Relaxed structures: amorphous Si52B24Zn24 oxide

A learned potential made each cell by melting and quenching, and DFT then relaxed it at 0 K.

A cell of the glass, with its volume free (B10O64Si20Zn9), relaxed in r2SCAN+rVV10:
103
Lattice="11.3208 0 0 0 11.3208 0 0 0 11.3208" pbc="T T T"
O 10.171 4.608 0.148
Si 4.177 2.745 0.51
O 3.639 4.313 0.626
O 2.289 8.121 0.612
Si 10.069 6.027 0.926
Zn 10.148 8.883 1.005
O 6.996 4.182 1.118
O 7.748 9.591 1.187
O 10.997 10.543 1.161
O 0.649 3.053 1.306
O 8.511 6.256 1.317
O 4.262 1.976 1.897
Si 2.647 8.51 2.128
O 4.097 9.24 2.149
Si 7.65 5.184 2.188
B 6.779 9.552 2.18
O 10.979 5.953 2.288
O 5.953 10.637 2.286
Si 0.466 10.712 2.528
B 4.625 10.411 2.559
O 1.142 0.874 2.65
Si 0.746 2.43 2.782
O 10.053 8.098 2.788
O 1.576 9.539 2.753
O 6.504 5.919 3.045
O 6.72 8.518 3.016
B 4.287 1.378 3.121
O 8.667 4.382 3.131
O 2.737 7.2 3.063
O 3.923 0.058 3.209
B 10.691 6.948 3.217
O 10.69 2.623 3.611
O 1.955 3.14 3.583
O 8.257 1.851 3.844
O 10.825 10.611 3.863
Si 6.412 7.245 3.973
Zn 9.514 0.565 4.105
Si 9.147 3.176 4.091
O 4.667 2.028 4.264
Si 3.379 6.756 4.486
O 10.959 6.913 4.543
O 3.344 5.136 4.572
O 4.899 7.307 4.581
Zn 10.217 8.878 4.65
Si 2.367 3.912 4.938
O 7.542 7.219 5.102
B 4.218 2.088 5.543
O 9.329 3.661 5.603
O 8.429 9.456 5.565
O 2.421 7.278 5.694
O 1.085 4.362 5.8
O 3.18 2.857 5.899
Zn 0.722 6.244 5.964
O 9.772 0.307 6.148
B 7.816 8.104 6.182
O 7.137 0.335 6.432
Zn 10.916 3.283 6.413
Zn 2.136 8.924 6.546
O 11.206 8.975 6.452
O 4.781 1.344 6.607
Si 8.477 10.754 6.552
Zn 0.248 0.009 6.693
O 2.004 10.813 6.745
O 6.634 8.516 6.885
O 8.886 7.61 7.029
O 4.082 9.149 7.308
Si 6.173 1.101 7.445
Si 10.389 7.946 7.435
Zn 3.734 11.031 7.391
O 0.178 1.982 7.657
O 11.279 6.629 7.762
Si 5.391 8.371 7.864
O 6.745 2.42 8.146
O 8.51 10.338 8.134
O 5.068 6.841 8.304
O 5.561 0.081 8.601
O 9.012 1.948 8.565
Si 10.57 1.647 8.928
B 7.885 2.622 8.914
O 10.443 8.729 8.918
O 10.714 0.025 9.145
Si 9.677 10.112 9.222
O 3.561 4.9 9.349
O 5.84 9.135 9.28
B 6.089 10.432 9.492
O 2.154 7.578 9.626
Si 4.694 6.055 9.664
Zn 0.367 7.109 9.723
O 7.855 3.428 9.999
O 6.003 5.273 10.222
O 10.96 2.381 10.294
Si 2.802 4.093 10.521
O 1.235 4.48 10.499
O 3.032 2.439 10.642
O 6.786 10.832 10.605
O 8.992 9.927 10.672
O 4.138 7.069 10.82
B 2.853 7.607 10.769
Si 6.603 3.94 10.906
O 5.574 2.683 11.017
Si 0.069 3.593 11.244
O 10.537 7.234 11.271
B 7.77 10.143 11.263

A cell of the glass, with its volume free (B8O61Si20Zn9), relaxed in r2SCAN+rVV10:
98
Lattice="11.1925 0 0 0 11.1925 0 0 0 11.1925" pbc="T T T"
Si 6.581 1.737 0.181
Zn 9.136 9.741 0.194
O 6.611 0.091 0.316
O 1.984 8.762 0.271
O 10.659 6.37 0.374
O 7.938 8.48 0.655
O 10.299 11.024 0.709
O 6.648 6.174 0.887
O 0.265 1.851 0.982
O 5.077 9.172 1.086
B 10.39 1.018 1.315
O 7.295 2.555 1.368
O 9.559 4.107 1.44
Si 10.038 5.66 1.626
Si 7.544 7.317 1.641
B 2.08 8.631 1.628
Si 8.66 2.941 2.144
O 9.483 1.554 2.221
O 1.066 7.911 2.2
O 8.796 6.49 2.266
B 4.421 9.486 2.265
O 3.083 9.108 2.418
O 11.137 5.638 2.929
O 6.63 7.836 2.887
O 5.021 10.104 3.283
Si 0.547 7.142 3.517
O 8.255 3.557 3.593
Zn 10.715 4.294 4.336
O 10.576 7.882 4.279
O 1.856 6.696 4.379
Si 6.528 7.405 4.409
O 6.97 5.866 4.486
O 0.093 2.582 4.657
Si 7.868 4.563 4.81
Zn 4.109 9.791 4.812
O 5.021 7.488 5.077
O 7.426 8.401 5.35
O 9.28 5.129 5.367
O 6.941 3.678 5.805
O 2.328 4.589 5.813
Zn 9.829 7.024 5.762
Si 1.889 6.161 5.911
O 2.746 9.663 5.995
B 7.205 9.501 6.148
Si 0.398 2.296 6.182
O 5.961 10.134 6.205
O 1.993 2.061 6.517
O 4.395 3.084 6.507
O 0.452 6.394 6.545
Si 4.672 6.937 6.585
Si 2.839 3.421 6.82
Si 5.732 3.925 6.84
O 3.08 6.883 6.771
O 5.341 5.503 6.868
O 8.253 9.917 6.936
O 10.557 1.346 7.089
O 0.043 3.597 7.199
B 2.98 10.099 7.224
B 5.443 10.918 7.304
O 10.956 9.655 7.497
O 9.326 7.582 7.62
O 5.329 7.986 7.64
O 4.101 10.799 7.622
Si 9.419 9.192 7.875
O 6.212 0.533 8.018
Si 10.334 2.614 8.148
O 8.844 3.213 8.242
B 0.792 9.147 8.247
O 6.232 3.481 8.299
Zn 10.828 6.48 8.312
O 2.058 9.797 8.277
O 2.723 3.971 8.36
Zn 7.655 11.126 8.968
O 0.592 8.111 9.091
Si 7.547 3.255 9.178
Si 5.649 7.915 9.221
O 0.367 5.117 9.324
O 9.017 9.853 9.328
O 6.77 6.791 9.493
O 10.827 2.211 9.624
Si 1.811 4.557 9.593
O 6.099 9.355 9.798
O 7.581 1.844 10.021
O 4.254 7.472 9.952
O 1.9 0.891 10.216
B 3.94 6.168 10.242
Zn 2.409 10.165 10.248
O 7.532 4.432 10.286
O 2.603 5.846 10.299
Zn 3.672 1.595 10.432
O 4.899 5.219 10.418
Si 6.488 5.619 10.594
O 4.154 10.892 10.591
Si 0.846 2.026 10.692
O 1.793 3.365 10.701
Zn 0.931 7.227 10.811
O 5.173 2.388 11.076
Si 5.481 10.169 11.095

A cell of the glass, with its volume free (B10O62Si19Zn9), relaxed in r2SCAN+rVV10:
100
Lattice="10.9423 0 0 0 10.9423 0 0 0 10.9423" pbc="T T T"
Si 1.019 10.321 0.008
B 10.702 7.911 0.307
O 5.173 8.718 0.357
O 9.453 8.69 0.401
B 6.925 4.308 0.468
O 7.194 7.456 0.456
B 2.826 2.769 0.589
B 5.805 7.553 0.611
O 5.873 3.353 0.73
O 5.192 6.478 1.139
B 3.786 6.313 1.204
O 6.041 0.071 1.314
O 1.683 2.155 1.267
O 7.786 4.603 1.412
O 0.62 10.652 1.54
O 0.28 7.616 1.604
O 3.69 3.277 1.727
B 5.043 3.45 1.853
Zn 8.072 6.308 1.924
Si 0.901 1.156 2.226
O 3.189 6.059 2.347
O 10.399 1.594 2.823
Zn 2.458 4.484 2.878
Zn 6.648 10.245 2.859
O 5.559 3.785 3.04
Si 10.645 7.271 3.033
O 8.993 7.347 3.124
O 8.489 10.586 3.349
O 0.128 5.748 3.395
O 1.801 0.703 3.552
Si 9.29 0.954 3.828
O 5.816 6.248 3.877
O 6.584 8.769 4.083
O 1.472 3.687 4.209
O 0.129 8.294 4.222
O 8.29 2.107 4.326
Si 5.815 4.7 4.334
Zn 8.561 8.771 4.407
Zn 0.742 10.078 4.641
Si 2.906 1.011 4.719
O 3.831 2.327 4.725
Si 0.36 4.765 4.674
O 3.848 10.645 4.716
Si 5.675 7.604 4.761
O 4.115 8.032 4.764
O 7.284 4.434 4.898
O 9.912 4.035 5.056
O 10.154 0.386 5.158
Si 8.458 3.416 5.292
O 4.655 4.399 5.466
Si 3.538 9.295 5.61
B 3.856 3.318 5.702
O 1.949 9.144 5.845
O 0.837 5.678 5.929
O 1.974 1.027 6.047
Zn 0.536 7.666 6.132
O 9.261 9.087 6.14
O 6.21 7.216 6.244
Si 9.438 10.609 6.555
O 8.281 3.027 6.825
O 3.16 3.16 6.898
O 4.445 9.414 6.936
O 8.11 0.469 7.017
Si 2.251 1.884 7.39
B 5.875 6.865 7.523
Zn 0.625 4.972 7.74
O 10.6 10.898 7.651
Si 7.972 1.87 7.906
O 6.275 5.653 8.023
O 0.116 7.579 8.008
O 0.824 2.318 8.064
B 4.194 8.636 8.07
O 9.805 5.267 8.316
O 3.024 0.943 8.436
O 5.122 7.631 8.375
O 6.588 2.085 8.624
Si 10.703 1.19 8.708
O 2.19 5.609 8.666
O 3.098 8.819 8.779
O 9.259 1.85 8.936
Si 9.931 6.743 8.899
O 8.528 7.624 9.06
B 5.935 5.049 9.186
Zn 1.736 7.614 9.184
O 4.633 4.56 9.441
O 5.025 10.874 9.782
Si 3.514 0.476 9.897
Zn 5.4 2.516 9.924
Si 3.079 5.05 9.874
O 0.343 0.552 10.054
O 6.912 4.799 10.116
O 7.316 9.761 10.185
O 10.56 6.728 10.424
Si 8.184 8.421 10.423
O 0.747 8.798 10.54
O 2.404 3.812 10.655
O 3.724 1.866 10.751
O 2.612 10.514 10.83
O 3.189 6.32 10.888
Si 5.914 10.14 10.923

A cell of the glass, with its volume free (B8O61Si20Zn9), relaxed in r2SCAN+rVV10:
98
Lattice="11.328 0 0 0 11.328 0 0 0 11.328" pbc="T T T"
O 6.447 1.813 0.011
O 8.337 10.374 0.644
O 8.562 5.268 0.744
Si 4.214 5.178 0.773
O 5.731 9.925 0.759
O 1.159 0.64 1.212
Zn 4.169 10.69 1.426
O 5.593 5.597 1.519
Si 6.358 2.004 1.633
Si 7.028 10.393 1.574
O 7.421 3.152 2.021
O 3.302 4.578 2.012
Si 8.3 4.509 2.128
O 4.883 2.408 2.192
O 6.752 0.55 2.254
O 9.735 4.075 2.706
O 7.368 9.376 2.813
Zn 1.327 11.255 2.888
O 3.372 0.087 2.993
Si 4.049 3.536 3.05
Si 5.923 5.646 3.112
O 7.539 5.503 3.186
O 9.754 9.349 3.184
B 8.493 8.993 3.455
O 4.345 9.378 3.523
O 5.351 7.004 3.736
O 5.183 4.405 3.846
O 10.834 0.11 3.921
B 10.204 3.958 3.96
B 3.867 10.611 3.954
O 3.001 2.98 4.125
O 1.202 9.723 4.082
O 10.737 2.78 4.417
Si 10.894 9.57 4.387
O 8.31 8.092 4.539
Si 4.829 8.255 4.595
O 11.18 7.896 4.786
O 10.206 4.972 4.863
Si 11.075 1.299 4.961
O 1.347 1.342 5.272
Zn 9.787 6.807 5.349
B 7.191 7.871 5.305
Zn 1.687 8.177 5.271
O 3.952 10.889 5.277
O 6.156 8.755 5.42
Si 2.413 2.542 5.582
O 3.625 7.968 5.633
O 10.105 9.894 5.825
O 7.198 6.673 5.94
O 10.212 1.123 6.332
Zn 11.125 4.245 6.333
O 1.666 3.734 6.381
O 3.596 1.892 6.48
Si 4.257 0.429 6.604
O 5.859 0.573 6.781
Si 9.815 10.989 6.964
O 9.319 6.101 7.209
O 1.597 8.404 7.239
Zn 3.437 8.957 7.365
O 8.256 10.98 7.403
Si 7.722 6.392 7.46
O 3.664 10.827 7.806
Si 6.886 0.267 7.992
O 6.816 5.14 7.968
O 11.107 4.778 8.137
O 10.749 10.693 8.226
Zn 1.562 4.299 8.394
O 7.537 7.684 8.367
B 10.236 5.926 8.464
O 10.975 7.138 8.617
Si 1.051 7.859 8.659
O 7.128 1.652 8.788
O 4.798 5.957 8.938
O 3.019 3.619 9.149
B 6.075 5.482 9.085
Zn 6.246 8.681 9.094
O 6.193 10.568 9.066
O 2.221 6.774 9.164
O 4.276 8.438 9.31
O 9.344 5.7 9.574
Si 3.744 6.911 9.73
O 1.029 9.147 9.661
Si 0.139 10.517 9.652
Zn 4.311 10.658 9.661
O 1.085 0.479 9.901
Si 7.689 1.933 10.278
O 8.347 3.383 10.3
O 6.72 5.476 10.286
B 3.305 3.286 10.406
Si 8.285 4.981 10.505
O 8.889 0.885 10.574
O 10.335 10.347 10.795
O 2.64 2.324 11.119
O 4.347 3.971 11.051
B 9.188 10.992 11.123
O 3.278 11.127 11.125
Si 1.991 0.847 11.216
O 3.693 6.516 11.311
